Relaxed surfaces of Sc3Si (Pm-3m)

Miller indices refer to the conventional cell with roughly a = 4.3 Å. A slab's termination, or an adsorbate's site, needn't be the most stable one. Unless it was free, the lattice is the bulk crystal's, which may come from another functional.

A (100) slab (6 Sc and 2 Si atoms, net moment 3.6 μB), relaxed in RPBE with the first 4 atoms held:
8
Lattice="4.3726 0 0 0 4.3726 0 0 0 21.459" pbc="T T F"
Sc 2.186 0 6.281
Sc 0 2.186 6.281
Si 0 0 8.386
Sc 2.186 2.186 8.386
Sc 2.186 0 10.676
Sc 0 2.186 10.676
Si 0 0 12.563
Sc 2.186 2.186 12.989

A (100) slab with N added as an adsorbate (1 N, 12 Sc and 4 Si atoms, net moment 4.9 μB), relaxed in RPBE with the first 8 atoms held:
17
Lattice="4.3726 4.3726 0 -4.3726 4.3726 0 0 0 21.459" pbc="T T F"
Sc -2.186 2.186 6.056
Sc 2.186 2.186 6.056
Si 0 0 6.466
Si 0 4.373 6.466
Sc 0 2.186 8.386
Sc -2.186 4.373 8.386
Sc 2.186 4.373 8.386
Sc 0 6.559 8.386
Si 0 0 10.532
Si 0 4.373 10.532
Sc -2.186 2.186 10.727
Sc 2.186 2.186 10.802
N -2.186 2.186 12.889
Sc -0.082 1.565 13.031
Sc -1.565 4.29 13.031
Sc 1.565 4.455 13.031
Sc 0.082 7.18 13.031

A (100) slab (12 Sc and 4 Si atoms, net moment 6.4 μB), relaxed in RPBE with the first 8 atoms held:
16
Lattice="4.3726 4.3726 0 -4.3726 4.3726 0 0 0 21.459" pbc="T T F"
Sc -2.186 2.186 6.056
Sc 2.186 2.186 6.056
Si 0 0 6.466
Si 0 4.373 6.466
Sc 0 2.186 8.386
Sc -2.186 4.373 8.386
Sc 2.186 4.373 8.386
Sc 0 6.559 8.386
Si 0 0 10.51
Si 0 4.373 10.51
Sc -2.186 2.186 10.746
Sc 2.186 2.186 10.745
Sc 0 1.562 12.977
Sc -1.562 4.372 12.977
Sc 1.562 4.373 12.977
Sc 0 7.183 12.977
